Relaxed structures from a DFT study of O3 adsorbed on amorphous SiO2 with 2.1 OSiMe3 and 2.1 OH per nm²

They can include metastable forms and reference structures, such as a clean host or a free molecule. Learned potentials proposed many of the starting structures, and made any amorphous part.

A slab (C9H36O63Si32), relaxed in r2SCAN+rVV10 with the first 34 atoms held:
140
Lattice="12.0481 0 0 -0.1842 12.0409 0 0 0 31" pbc="T T F"
H 6.495 8.504 5
H 1.397 2.37 5.221
H 5.891 4.253 5.189
H 11.44 11.547 5.236
O 0.269 11.591 5.618
O 0.771 2.226 5.933
O 8.161 3.645 6.092
H 10.633 4.226 6.212
Si 6.606 3.958 6.436
Si 6.571 8.685 6.449
Si 0.771 0.764 6.654
O 7.192 10.182 6.744
H 2.94 4.14 6.884
Si 9.444 3.98 7.027
O 5.941 2.668 7.147
O 7.549 7.546 7.092
O 5.076 8.57 7.086
O 2.237 0.405 7.21
O 6.488 5.182 7.481
O 9.145 0.083 7.704
O 11.695 0.874 7.784
O 9.067 5.368 7.81
O 3.884 10.753 7.875
O 9.703 2.679 7.951
Si 7.654 6.183 7.968
Si 7.948 10.878 8
Si 3.326 0.06 8.346
Si 10.2 1.178 8.301
Si 4.285 9.267 8.312
O 8.806 9.659 8.647
O 2.967 8.441 8.835
O 6.863 11.426 9.101
O 5.329 9.28 9.562
O 2.308 11.819 9.685
Si 3.017 4.297 8.33
O 3.03 5.893 8.452
O 4.473 1.161 8.659
Si 5.364 2.512 8.664
O 4.383 3.741 8.992
O 1.803 3.603 9.153
O 7.31 6.45 9.524
Si 2.85 7.017 9.568
O 6.54 2.612 9.79
O 10.339 1.1 9.907
Si 9.196 9.477 10.214
O 1.403 6.769 10.259
O 10.672 10.027 10.489
O 11.74 3.263 10.565
O 4.133 7.027 10.578
Si 1.309 3.319 10.674
O 9.004 7.968 10.725
Si 7.097 11.484 10.702
O 9.041 3.17 10.788
Si 10.457 2.36 10.936
Si 4.964 8.396 10.911
Si 7.605 2.434 11.001
Si 7.665 7.079 10.963
Si 2.002 0.296 11.134
O 7.939 0.853 11.077
O 8.165 10.351 11.106
O 1.982 1.929 11.215
O 0.307 11.846 11.356
O 6.402 7.971 11.52
O 1.716 4.578 11.643
Si 1.172 6.12 11.737
O 5.84 11.281 11.697
O 3.963 9.261 11.838
Si 11.397 10.637 11.798
O 7.977 5.982 12.087
O 11.717 6.118 12.345
O 2.737 11.62 12.267
O 10.718 1.843 12.436
O 0.233 9.402 12.35
O 7.074 2.78 12.493
O 1.933 7.213 12.681
O 10.305 11.275 12.841
Si 3.354 10.275 12.942
Si 1.138 8.486 13.338
H 7.938 10.238 13.323
Si 5.939 11.244 13.345
Si 10.275 0.729 13.514
H 4.3 3.375 13.659
Si 8.372 6.089 13.67
Si 7.317 1.867 13.833
O 9.728 6.98 13.803
O 6.193 0.715 13.873
O 8.734 1.085 13.894
H 5.2 4.883 13.867
Si 11.271 6.528 13.88
O 2.278 9.495 13.882
O 7.132 10.276 13.853
O 4.551 10.683 13.933
H 6.777 7.593 14.224
O 8.734 4.649 14.264
O 4.578 7.652 14.254
C 4.615 4.123 14.392
O 0.099 7.829 14.384
O 7.178 6.771 14.527
H 8.077 4.104 14.729
O 11.169 0.8 14.84
H 3.709 4.605 14.772
O 11.573 5.317 14.872
O 7.053 2.801 15.127
H 10.595 9.687 15.206
O 4.26 7.585 15.468
H 1.347 11.062 15.62
H 4.394 1.201 15.811
Si 5.597 3.366 15.782
O 3.171 7.02 15.754
H 9.138 10.515 15.769
H 0.762 2.815 15.935
C 10.191 10.322 15.996
Si 11.143 11.907 16.216
H 1.946 4.083 16.27
H 9.726 3.443 16.522
Si 11.698 4.945 16.483
C 0.911 11.602 16.462
H 1.64 0.502 16.577
C 4.698 1.937 16.557
C 0.991 3.658 16.591
H 6.591 5.48 16.586
H 10.219 9.743 16.924
C 6.087 4.629 17.049
H 9.297 5.087 16.995
H 3.798 2.293 17.066
C 10.06 4.311 17.092
H 1.046 6.911 17.098
H 5.322 1.43 17.298
H 11.378 7.25 17.312
C 0.1 6.484 17.432
H 1.086 11.005 17.361
H 9.566 1.06 17.483
H 1.118 3.28 17.608
H 5.202 5.006 17.569
C 10.616 0.809 17.652
H 11.156 1.739 17.835
H 6.754 4.197 17.798
H 10.119 4.027 18.146
H 0.186 6.265 18.5
H 10.672 0.204 18.561

A slab (C9H36O63Si32), relaxed in r2SCAN+rVV10 with the first 34 atoms held:
140
Lattice="12.0481 0 0 -0.1842 12.0409 0 0 0 31" pbc="T T F"
H 6.495 8.504 5
H 1.397 2.37 5.221
H 5.891 4.253 5.189
H 11.44 11.547 5.236
O 0.269 11.591 5.618
O 0.771 2.226 5.933
O 8.161 3.645 6.092
H 10.633 4.226 6.212
Si 6.606 3.958 6.436
Si 6.571 8.685 6.449
Si 0.771 0.764 6.654
O 7.192 10.182 6.744
H 2.94 4.14 6.884
Si 9.444 3.98 7.027
O 5.941 2.668 7.147
O 7.549 7.546 7.092
O 5.076 8.57 7.086
O 2.237 0.405 7.21
O 6.488 5.182 7.481
O 9.145 0.083 7.704
O 11.695 0.874 7.784
O 9.067 5.368 7.81
O 3.884 10.753 7.875
O 9.703 2.679 7.951
Si 7.654 6.183 7.968
Si 7.948 10.878 8
Si 3.326 0.06 8.346
Si 10.2 1.178 8.301
Si 4.285 9.267 8.312
O 8.806 9.659 8.647
O 2.967 8.441 8.835
O 6.863 11.426 9.101
O 5.329 9.28 9.562
O 2.308 11.819 9.685
Si 3.014 4.298 8.331
O 3.032 5.894 8.452
O 4.474 1.16 8.659
Si 5.364 2.512 8.665
O 4.379 3.739 8.992
O 1.797 3.613 9.157
O 7.311 6.452 9.523
Si 2.856 7.018 9.568
O 6.538 2.616 9.792
O 10.337 1.098 9.907
Si 9.195 9.474 10.213
O 1.412 6.779 10.265
O 10.675 10.021 10.469
O 11.733 3.262 10.571
O 4.137 7.027 10.578
Si 1.301 3.324 10.677
O 9.005 7.966 10.729
Si 7.096 11.482 10.703
O 9.04 3.166 10.799
Si 10.454 2.352 10.942
Si 4.968 8.396 10.913
Si 7.601 2.433 11.005
Si 7.669 7.073 10.965
Si 2 0.302 11.13
O 7.937 0.853 11.073
O 8.163 10.348 11.105
O 1.978 1.935 11.212
O 0.307 11.847 11.348
O 6.403 7.961 11.525
O 1.7 4.583 11.649
Si 1.168 6.129 11.738
O 5.838 11.284 11.7
O 3.966 9.257 11.845
Si 11.406 10.626 11.777
O 7.981 5.965 12.079
O 11.701 6.159 12.315
O 0.256 9.393 12.31
O 2.742 11.629 12.259
O 10.721 1.822 12.437
O 7.068 2.775 12.498
O 1.935 7.202 12.705
O 10.308 11.247 12.82
Si 3.35 10.283 12.936
Si 1.138 8.492 13.332
H 7.907 10.193 13.312
Si 5.933 11.254 13.348
Si 10.267 0.695 13.498
Si 8.385 6.028 13.662
Si 7.319 1.855 13.832
O 9.714 6.956 13.82
O 6.172 0.726 13.882
O 8.723 1.046 13.863
Si 11.269 6.541 13.862
O 2.268 9.513 13.874
O 7.126 10.299 13.867
O 4.544 10.686 13.933
H 4.184 3.393 13.961
H 5.222 4.824 14.006
H 6.524 7.234 14.126
O 8.813 4.586 14.217
O 0.075 7.858 14.368
O 7.168 6.644 14.534
O 4.489 7.628 14.502
C 4.642 4.133 14.622
H 8.171 4.049 14.713
O 11.148 0.746 14.834
O 11.636 5.322 14.819
O 7.115 2.779 15.142
H 3.835 4.709 15.084
H 10.479 9.667 15.223
O 4.585 8.272 15.588
H 0.476 2.597 15.719
H 9.019 10.514 15.747
H 1.912 3.614 15.839
H 1.222 10.909 15.765
Si 5.72 3.339 15.917
H 4.523 1.173 15.98
C 10.062 10.309 16.002
Si 11.039 11.877 16.233
C 0.955 3.378 16.312
O 3.569 8.329 16.315
Si 11.925 4.889 16.39
H 1.551 0.401 16.63
C 0.785 11.52 16.559
C 4.871 1.895 16.721
H 9.759 3.74 16.709
H 6.806 5.415 16.692
H 1.696 6.53 16.735
H 10.061 9.732 16.931
C 6.321 4.564 17.173
C 10.288 4.553 17.209
H 9.65 5.44 17.163
C 0.761 6.288 17.246
H 4.002 2.238 17.289
H 1.164 2.976 17.307
H 0.155 7.198 17.261
H 9.438 1.122 17.354
H 5.538 1.376 17.413
H 0.908 10.973 17.497
C 10.467 0.846 17.602
H 11.025 1.764 17.785
H 5.484 4.945 17.765
H 7.034 4.104 17.862
H 10.411 4.285 18.262
H 1 6.025 18.28
H 10.443 0.274 18.533

A slab (C9H36O63Si32), relaxed in r2SCAN+rVV10 with the first 34 atoms held:
140
Lattice="12.0481 0 0 -0.1842 12.0409 0 0 0 31" pbc="T T F"
H 6.495 8.504 5
H 1.397 2.37 5.221
H 5.891 4.253 5.189
H 11.44 11.547 5.236
O 0.269 11.591 5.618
O 0.771 2.226 5.933
O 8.161 3.645 6.092
H 10.633 4.226 6.212
Si 6.606 3.958 6.436
Si 6.571 8.685 6.449
Si 0.771 0.764 6.654
O 7.192 10.182 6.744
H 2.94 4.14 6.884
Si 9.444 3.98 7.027
O 5.941 2.668 7.147
O 7.549 7.546 7.092
O 5.076 8.57 7.086
O 2.237 0.405 7.21
O 6.488 5.182 7.481
O 9.145 0.083 7.704
O 11.695 0.874 7.784
O 9.067 5.368 7.81
O 3.884 10.753 7.875
O 9.703 2.679 7.951
Si 7.654 6.183 7.968
Si 7.948 10.878 8
Si 3.326 0.06 8.346
Si 10.2 1.178 8.301
Si 4.285 9.267 8.312
O 8.806 9.659 8.647
O 2.967 8.441 8.835
O 6.863 11.426 9.101
O 5.329 9.28 9.562
O 2.308 11.819 9.685
Si 3.014 4.3 8.332
O 3.024 5.896 8.455
O 4.474 1.162 8.661
Si 5.365 2.514 8.669
O 4.381 3.743 8.989
O 1.802 3.617 9.168
O 7.322 6.434 9.532
Si 2.856 7.019 9.573
O 6.529 2.62 9.813
O 10.33 1.086 9.906
Si 9.204 9.468 10.209
O 1.416 6.787 10.278
O 10.69 10.008 10.45
O 11.732 3.246 10.561
O 4.142 7.025 10.575
Si 1.297 3.321 10.683
O 9.007 7.962 10.725
Si 7.104 11.475 10.7
O 9.043 3.161 10.794
Si 10.453 2.341 10.936
Si 4.965 8.398 10.911
Si 7.604 2.432 11.016
Si 7.663 7.077 10.971
Si 2.011 0.302 11.135
O 7.929 0.851 11.078
O 8.189 10.359 11.102
O 1.984 1.936 11.22
O 0.313 11.852 11.34
O 6.411 7.995 11.5
O 1.662 4.584 11.666
Si 1.146 6.136 11.745
O 5.85 11.258 11.698
O 3.954 9.249 11.842
Si 11.432 10.61 11.751
O 7.946 6.013 12.14
O 11.671 6.208 12.299
O 0.308 9.384 12.254
O 2.749 11.624 12.267
O 10.721 1.808 12.43
O 7.125 2.767 12.534
O 1.931 7.178 12.734
O 10.339 11.212 12.813
Si 3.356 10.273 12.944
Si 1.148 8.497 13.322
Si 5.948 11.217 13.344
H 7.971 10.262 13.357
Si 10.303 0.662 13.486
Si 8.261 6.303 13.729
Si 7.364 1.813 13.847
Si 11.216 6.614 13.836
O 9.686 7.092 13.795
O 7.135 10.223 13.839
O 6.219 0.684 13.881
O 8.757 0.979 13.865
O 2.273 9.507 13.882
O 4.563 10.658 13.931
H 6.994 8.13 14.171
O 0.052 7.909 14.348
O 7.1 7.199 14.409
H 4.469 4.018 14.529
O 8.512 4.955 14.547
H 7.889 4.23 14.701
O 11.206 0.728 14.804
O 11.527 5.389 14.807
H 1.896 3.567 14.931
O 7.188 2.729 15.156
H 5.439 5.316 15.243
H 10.444 9.708 15.312
H 0.502 2.601 15.415
C 4.894 4.394 15.464
C 1.194 3.377 15.749
H 1.237 10.852 15.816
H 4.468 1.202 15.863
H 2.23 6.465 15.868
H 9.022 10.607 15.859
H 4.062 4.651 16.124
C 10.067 10.378 16.088
Si 0.293 4.945 16.177
Si 11.093 11.924 16.243
Si 5.982 3.122 16.27
H 1.623 0.406 16.547
H 1.777 2.983 16.588
C 0.832 11.538 16.564
C 5.034 1.588 16.713
C 1.501 6.279 16.662
H 0.996 7.222 16.878
H 10.077 9.822 17.029
H 5.694 0.79 17.062
H 10.268 4.038 17.162
H 9.572 1.33 17.291
H 7.496 4.687 17.42
H 4.325 1.813 17.514
C 11.051 4.719 17.501
H 0.96 11.072 17.544
C 10.576 0.992 17.562
H 2.058 5.984 17.556
H 11.199 1.877 17.705
C 6.89 3.83 17.725
H 10.577 5.678 17.725
H 7.555 3.093 18.183
H 11.461 4.328 18.436
H 10.51 0.472 18.52
H 6.189 4.171 18.491
O 1.778 1.934 18.874
O 2.804 3.831 18.855
O 1.903 3.095 19.341

A slab (C9H36O63Si32), relaxed in r2SCAN+rVV10 with the first 34 atoms held:
140
Lattice="12.0481 0 0 -0.1842 12.0409 0 0 0 31" pbc="T T F"
H 6.495 8.504 5
H 1.397 2.37 5.221
H 5.891 4.253 5.189
H 11.44 11.547 5.236
O 0.269 11.591 5.618
O 0.771 2.226 5.933
O 8.161 3.645 6.092
H 10.633 4.226 6.212
Si 6.606 3.958 6.436
Si 6.571 8.685 6.449
Si 0.771 0.764 6.654
O 7.192 10.182 6.744
H 2.94 4.14 6.884
Si 9.444 3.98 7.027
O 5.941 2.668 7.147
O 7.549 7.546 7.092
O 5.076 8.57 7.086
O 2.237 0.405 7.21
O 6.488 5.182 7.481
O 9.145 0.083 7.704
O 11.695 0.874 7.784
O 9.067 5.368 7.81
O 3.884 10.753 7.875
O 9.703 2.679 7.951
Si 7.654 6.183 7.968
Si 7.948 10.878 8
Si 3.326 0.06 8.346
Si 10.2 1.178 8.301
Si 4.285 9.267 8.312
O 8.806 9.659 8.647
O 2.967 8.441 8.835
O 6.863 11.426 9.101
O 5.329 9.28 9.562
O 2.308 11.819 9.685
Si 3.017 4.298 8.331
O 3.03 5.894 8.454
O 4.473 1.161 8.661
Si 5.366 2.512 8.666
O 4.384 3.741 8.992
O 1.804 3.611 9.161
O 7.319 6.422 9.536
Si 2.856 7.018 9.57
O 6.537 2.616 9.801
O 10.334 1.089 9.906
Si 9.209 9.465 10.207
O 1.413 6.778 10.271
O 10.698 9.992 10.46
O 11.734 3.257 10.56
O 4.138 7.028 10.578
Si 1.301 3.318 10.676
O 9.013 7.951 10.711
Si 7.109 11.46 10.711
O 9.046 3.158 10.796
Si 10.46 2.343 10.937
Si 4.96 8.404 10.91
Si 7.607 2.425 11.006
Si 7.66 7.09 10.963
Si 2.001 0.296 11.132
O 7.923 0.846 11.089
O 8.192 10.347 11.089
O 1.973 1.929 11.217
O 0.315 11.825 11.339
O 6.409 8.003 11.49
O 1.692 4.577 11.655
Si 1.171 6.126 11.742
O 5.866 11.236 11.726
O 3.956 9.253 11.847
Si 11.415 10.604 11.772
O 7.938 6.045 12.161
O 11.704 6.167 12.326
O 0.258 9.369 12.32
O 2.742 11.628 12.264
O 10.736 1.817 12.432
O 7.111 2.787 12.513
O 1.953 7.188 12.711
O 10.331 11.238 12.811
Si 3.352 10.282 12.942
Si 1.157 8.482 13.336
Si 5.954 11.226 13.375
Si 10.296 0.676 13.489
Si 8.286 6.384 13.717
Si 7.358 1.85 13.837
O 9.741 7.094 13.806
H 7.186 9.383 13.812
O 6.237 0.701 13.89
O 8.774 1.075 13.897
Si 11.258 6.569 13.861
O 2.276 9.506 13.882
O 7.182 10.349 13.945
O 4.542 10.693 13.934
H 4.337 3.779 14.017
O 7.174 7.474 14.228
H 5.329 5.183 14.422
O 0.122 7.833 14.394
H 7.85 4.308 14.696
O 8.409 5.101 14.661
O 11.202 0.724 14.813
C 4.746 4.361 14.847
O 11.502 5.322 14.822
O 7.127 2.804 15.121
H 7.125 7.595 15.188
H 10.56 9.628 15.255
H 3.904 4.807 15.384
H 0.426 2.588 15.643
H 1.865 3.605 15.628
H 9.085 10.516 15.623
H 4.387 1.26 15.752
H 1.265 10.909 15.807
Si 5.77 3.305 15.989
C 10.097 10.3 15.98
C 0.955 3.373 16.187
Si 11.07 11.871 16.218
O 6.021 9.653 16.331
Si 11.941 4.888 16.359
C 4.826 1.819 16.581
H 1.762 6.508 16.558
C 0.809 11.523 16.587
H 1.568 0.407 16.663
H 9.765 3.815 16.828
H 10.016 9.759 16.928
H 7.033 5.142 17.049
O 7.497 8.235 17.017
H 5.468 1.135 17.141
C 0.867 6.274 17.14
O 6.921 9.363 17.149
H 4.015 2.134 17.243
H 1.252 2.977 17.162
H 0.278 7.191 17.214
H 9.449 1.133 17.289
C 10.38 4.571 17.32
C 6.44 4.298 17.409
H 9.784 5.485 17.381
H 0.914 10.984 17.533
C 10.468 0.849 17.565
H 11.027 1.766 17.756
H 7.084 3.691 18.049
H 5.626 4.69 18.023
H 1.185 5.995 18.148
H 10.59 4.236 18.339
H 10.418 0.284 18.5

A slab (C9H36O63Si32), relaxed in r2SCAN+rVV10 with the first 34 atoms held:
140
Lattice="12.0481 0 0 -0.1842 12.0409 0 0 0 31" pbc="T T F"
H 6.495 8.504 5
H 1.397 2.37 5.221
H 5.891 4.253 5.189
H 11.44 11.547 5.236
O 0.269 11.591 5.618
O 0.771 2.226 5.933
O 8.161 3.645 6.092
H 10.633 4.226 6.212
Si 6.606 3.958 6.436
Si 6.571 8.685 6.449
Si 0.771 0.764 6.654
O 7.192 10.182 6.744
H 2.94 4.14 6.884
Si 9.444 3.98 7.027
O 5.941 2.668 7.147
O 7.549 7.546 7.092
O 5.076 8.57 7.086
O 2.237 0.405 7.21
O 6.488 5.182 7.481
O 9.145 0.083 7.704
O 11.695 0.874 7.784
O 9.067 5.368 7.81
O 3.884 10.753 7.875
O 9.703 2.679 7.951
Si 7.654 6.183 7.968
Si 7.948 10.878 8
Si 3.326 0.06 8.346
Si 10.2 1.178 8.301
Si 4.285 9.267 8.312
O 8.806 9.659 8.647
O 2.967 8.441 8.835
O 6.863 11.426 9.101
O 5.329 9.28 9.562
O 2.308 11.819 9.685
Si 3.011 4.294 8.331
O 3.017 5.891 8.454
O 4.473 1.161 8.66
Si 5.363 2.514 8.665
O 4.379 3.741 8.991
O 1.798 3.601 9.157
O 7.321 6.441 9.529
Si 2.857 7.018 9.568
O 6.535 2.618 9.796
O 10.336 1.091 9.906
Si 9.204 9.473 10.211
O 1.413 6.794 10.268
O 10.684 10.021 10.469
O 11.733 3.251 10.572
O 4.145 7.02 10.569
Si 1.3 3.315 10.676
O 9.011 7.965 10.725
Si 7.1 11.474 10.701
O 9.04 3.161 10.796
Si 10.452 2.344 10.941
Si 4.968 8.393 10.91
Si 7.601 2.43 11.004
Si 7.67 7.077 10.968
Si 2.012 0.293 11.14
O 7.93 0.85 11.071
O 8.18 10.355 11.104
O 1.981 1.929 11.221
O 0.321 11.834 11.366
O 6.41 7.98 11.509
O 1.687 4.587 11.642
Si 1.16 6.136 11.734
O 5.847 11.257 11.699
O 3.956 9.239 11.844
Si 11.415 10.612 11.784
O 7.973 5.999 12.116
O 11.692 6.182 12.306
O 0.253 9.368 12.309
O 2.762 11.619 12.264
O 10.715 1.812 12.436
O 7.083 2.766 12.504
O 1.94 7.185 12.72
O 10.321 11.232 12.834
Si 3.356 10.264 12.946
Si 1.142 8.484 13.34
H 7.961 10.257 13.337
Si 5.943 11.216 13.346
Si 10.27 0.683 13.501
H 4.405 3.444 13.694
Si 8.32 6.185 13.709
Si 7.32 1.828 13.829
O 9.719 7.011 13.826
O 7.141 10.242 13.846
O 6.183 0.69 13.873
O 8.718 1.011 13.853
H 5.347 4.922 13.946
Si 11.256 6.557 13.858
O 2.265 9.505 13.88
O 4.564 10.642 13.934
H 1.824 3.52 13.955
H 6.969 7.915 14.245
C 4.732 4.168 14.445
O 8.625 4.783 14.405
O 0.09 7.843 14.382
O 7.14 6.993 14.472
H 0.616 2.453 14.68
H 7.977 4.129 14.713
O 11.135 0.769 14.838
H 3.845 4.673 14.828
O 11.576 5.308 14.801
C 1.388 3.192 14.9
O 7.103 2.755 15.132
H 2.17 2.704 15.483
H 2.422 6.338 15.549
H 10.919 9.81 15.647
Si 5.678 3.357 15.825
Si 0.655 4.635 15.787
H 9.249 10.371 15.792
H 4.391 1.238 15.858
C 10.244 10.425 16.246
Si 11.01 0.148 16.388
C 1.854 5.913 16.38
H 1.223 11.833 16.489
C 4.765 1.941 16.605
H 6.74 5.438 16.621
H 8.79 1.135 16.855
H 9.465 4.762 16.9
H 1.33 6.727 16.882
C 0.66 0.267 17.129
O 11.903 3.932 17.09
C 6.235 4.592 17.091
H 2.562 5.475 17.087
H 3.914 2.304 17.188
H 10.173 9.964 17.235
C 9.777 1.178 17.323
H 0.941 1.313 17.272
H 5.417 1.39 17.288
H 9.048 6.451 17.276
H 10.101 2.22 17.352
H 5.378 4.986 17.643
C 9.575 5.564 17.631
O 10.938 5.974 17.717
H 6.913 4.132 17.814
H 0.511 11.818 18.105
O 11.709 4.882 18.189
H 9.677 0.826 18.353
H 9.204 5.265 18.613

A slab (C9H36O60Si32), relaxed in r2SCAN+rVV10 with the first 34 atoms held:
137
Lattice="12.0481 0 0 -0.1842 12.0409 0 0 0 31" pbc="T T F"
H 6.495 8.504 5
H 1.397 2.37 5.221
H 5.891 4.253 5.189
H 11.44 11.547 5.236
O 0.269 11.591 5.618
O 0.771 2.226 5.933
O 8.161 3.645 6.092
H 10.633 4.226 6.212
Si 6.606 3.958 6.436
Si 6.571 8.685 6.449
Si 0.771 0.764 6.654
O 7.192 10.182 6.744
H 2.94 4.14 6.884
Si 9.444 3.98 7.027
O 5.941 2.668 7.147
O 7.549 7.546 7.092
O 5.076 8.57 7.086
O 2.237 0.405 7.21
O 6.488 5.182 7.481
O 9.145 0.083 7.704
O 11.695 0.874 7.784
O 9.067 5.368 7.81
O 3.884 10.753 7.875
O 9.703 2.679 7.951
Si 7.654 6.183 7.968
Si 7.948 10.878 8
Si 3.326 0.06 8.346
Si 10.2 1.178 8.301
Si 4.285 9.267 8.312
O 8.806 9.659 8.647
O 2.967 8.441 8.835
O 6.863 11.426 9.101
O 5.329 9.28 9.562
O 2.308 11.819 9.685
Si 3.015 4.297 8.332
O 3.021 5.893 8.455
O 4.473 1.162 8.66
Si 5.365 2.513 8.666
O 4.384 3.743 8.99
O 1.805 3.605 9.163
O 7.318 6.44 9.528
Si 2.855 7.018 9.572
O 6.536 2.613 9.8
O 10.337 1.093 9.907
Si 9.203 9.472 10.21
O 1.414 6.783 10.277
O 10.684 10.02 10.466
O 11.738 3.254 10.567
O 4.143 7.024 10.573
Si 1.305 3.318 10.681
O 9.01 7.963 10.722
Si 7.102 11.477 10.701
O 9.043 3.163 10.793
Si 10.457 2.349 10.938
Si 4.968 8.396 10.911
Si 7.606 2.43 11.007
Si 7.667 7.078 10.966
Si 2.011 0.296 11.138
O 7.937 0.849 11.078
O 8.179 10.353 11.103
O 1.983 1.929 11.22
O 0.319 11.838 11.361
O 6.412 7.986 11.505
O 1.693 4.58 11.655
Si 1.166 6.128 11.748
O 5.848 11.266 11.698
O 3.962 9.245 11.847
Si 11.412 10.617 11.778
O 7.965 6.003 12.117
O 11.699 6.165 12.325
O 0.252 9.378 12.311
O 2.758 11.622 12.264
O 10.721 1.822 12.435
O 7.097 2.769 12.51
O 1.941 7.194 12.718
O 10.312 11.242 12.82
Si 3.358 10.27 12.946
Si 1.143 8.489 13.337
H 7.957 10.243 13.325
Si 5.947 11.221 13.344
Si 10.288 0.692 13.5
Si 8.307 6.232 13.706
Si 7.338 1.84 13.84
H 4.274 3.376 13.798
O 9.711 7.055 13.796
O 7.138 10.233 13.837
O 6.212 0.689 13.882
O 8.748 1.042 13.888
H 5.228 4.859 13.945
Si 11.242 6.569 13.86
O 2.267 9.51 13.879
O 4.564 10.658 13.934
H 6.978 7.987 14.221
O 8.603 4.844 14.437
O 7.129 7.061 14.446
O 0.087 7.855 14.38
C 4.649 4.12 14.505
H 7.951 4.186 14.726
O 11.187 0.743 14.822
O 11.536 5.339 14.829
H 3.786 4.642 14.926
O 7.097 2.775 15.134
H 10.528 9.676 15.242
H 0.433 2.647 15.75
H 1.855 3.682 15.85
H 9.054 10.511 15.75
H 1.254 10.955 15.836
H 4.484 1.18 15.924
Si 5.674 3.349 15.853
C 10.098 10.319 16.012
Si 11.053 11.902 16.241
C 0.905 3.44 16.333
Si 11.857 4.939 16.405
H 6.703 5.468 16.6
C 0.795 11.574 16.61
H 1.546 0.465 16.673
C 4.804 1.921 16.66
H 1.627 6.599 16.712
H 9.694 3.797 16.768
H 10.096 9.749 16.946
C 6.238 4.61 17.091
H 3.915 2.272 17.19
H 9.606 5.489 17.243
C 0.693 6.36 17.226
H 0.081 7.265 17.23
H 9.412 1.155 17.283
H 1.127 3.05 17.33
C 10.242 4.6 17.263
H 5.449 1.42 17.386
C 10.431 0.882 17.571
H 0.908 11.048 17.562
H 5.387 4.982 17.668
H 10.98 1.804 17.766
H 6.959 4.183 17.791
H 10.397 4.319 18.308
H 0.935 6.114 18.264
H 10.373 0.32 18.506

A slab (C9H36O60Si32), relaxed in r2SCAN+rVV10 with the first 34 atoms held:
137
Lattice="12.0481 0 0 -0.1842 12.0409 0 0 0 31" pbc="T T F"
H 6.495 8.504 5
H 1.397 2.37 5.221
H 5.891 4.253 5.189
H 11.44 11.547 5.236
O 0.269 11.591 5.618
O 0.771 2.226 5.933
O 8.161 3.645 6.092
H 10.633 4.226 6.212
Si 6.606 3.958 6.436
Si 6.571 8.685 6.449
Si 0.771 0.764 6.654
O 7.192 10.182 6.744
H 2.94 4.14 6.884
Si 9.444 3.98 7.027
O 5.941 2.668 7.147
O 7.549 7.546 7.092
O 5.076 8.57 7.086
O 2.237 0.405 7.21
O 6.488 5.182 7.481
O 9.145 0.083 7.704
O 11.695 0.874 7.784
O 9.067 5.368 7.81
O 3.884 10.753 7.875
O 9.703 2.679 7.951
Si 7.654 6.183 7.968
Si 7.948 10.878 8
Si 3.326 0.06 8.346
Si 10.2 1.178 8.301
Si 4.285 9.267 8.312
O 8.806 9.659 8.647
O 2.967 8.441 8.835
O 6.863 11.426 9.101
O 5.329 9.28 9.562
O 2.308 11.819 9.685
Si 3.013 4.295 8.33
O 3.031 5.892 8.444
O 4.475 1.16 8.662
Si 5.365 2.514 8.666
O 4.38 3.74 8.992
O 1.802 3.607 9.164
O 7.323 6.431 9.533
Si 2.861 7.014 9.562
O 6.54 2.627 9.794
O 10.335 1.089 9.908
Si 9.203 9.471 10.211
O 1.417 6.775 10.255
O 10.687 10.012 10.466
O 11.737 3.244 10.575
O 4.146 7.019 10.566
Si 1.304 3.312 10.682
O 9.006 7.964 10.724
Si 7.101 11.478 10.7
O 9.048 3.158 10.814
Si 10.459 2.336 10.947
Si 4.966 8.393 10.908
Si 7.602 2.436 11.005
Si 7.664 7.076 10.971
Si 2.014 0.29 11.141
O 7.927 0.856 11.065
O 8.184 10.361 11.104
O 1.982 1.924 11.222
O 0.324 11.825 11.364
O 6.411 7.992 11.499
O 1.684 4.579 11.653
Si 1.16 6.129 11.725
O 5.849 11.267 11.701
O 3.956 9.241 11.841
Si 11.423 10.598 11.778
O 7.952 6.017 12.143
O 11.686 6.196 12.277
O 0.263 9.357 12.303
O 2.761 11.616 12.267
O 10.734 1.8 12.443
O 7.078 2.775 12.506
O 1.952 7.178 12.7
O 10.33 11.216 12.831
Si 3.357 10.26 12.947
Si 1.155 8.468 13.329
H 7.963 10.288 13.318
Si 5.94 11.229 13.347
Si 10.263 0.666 13.49
Si 8.281 6.319 13.727
O 8.704 0.99 13.802
Si 7.319 1.829 13.823
Si 11.235 6.569 13.823
O 9.716 7.088 13.784
O 7.151 10.262 13.841
O 6.173 0.7 13.885
O 2.27 9.496 13.879
O 4.568 10.64 13.934
H 7.033 8.166 14.162
H 4.511 4.057 14.399
O 7.136 7.237 14.406
O 0.11 7.818 14.37
H 1.976 3.689 14.57
O 8.512 4.975 14.556
H 7.899 4.236 14.678
O 11.496 5.303 14.75
O 11.075 0.729 14.87
H 0.72 2.502 14.951
O 7.172 2.756 15.127
H 5.47 5.377 15.085
C 4.911 4.47 15.329
C 1.333 3.304 15.367
H 9.905 9.856 15.477
H 11.64 9.829 15.784
H 4.452 1.294 15.885
Si 0.279 4.682 16.036
H 4.061 4.763 15.95
H 1.981 2.87 16.133
H 2.094 6.377 16.084
Si 5.969 3.225 16.213
C 10.687 10.202 16.159
Si 10.869 0.007 16.363
H 8.409 0.05 16.52
C 4.999 1.726 16.725
H 10.374 3.382 16.765
C 1.349 6.008 16.793
H 1.2 0.254 16.946
H 9.069 1.616 16.997
C 9.224 0.538 17.063
H 5.652 0.952 17.135
H 0.755 6.864 17.121
H 10.508 9.72 17.125
C 11.027 4.117 17.24
H 7.521 4.802 17.284
C 0.255 0.541 17.415
H 4.275 1.994 17.499
H 10.404 4.966 17.53
H 0.269 1.62 17.568
C 6.882 3.989 17.637
H 1.883 5.618 17.664
H 9.143 0.247 18.113
H 7.513 3.258 18.148
H 11.441 3.678 18.15
H 0.209 0.06 18.394
H 6.186 4.404 18.369
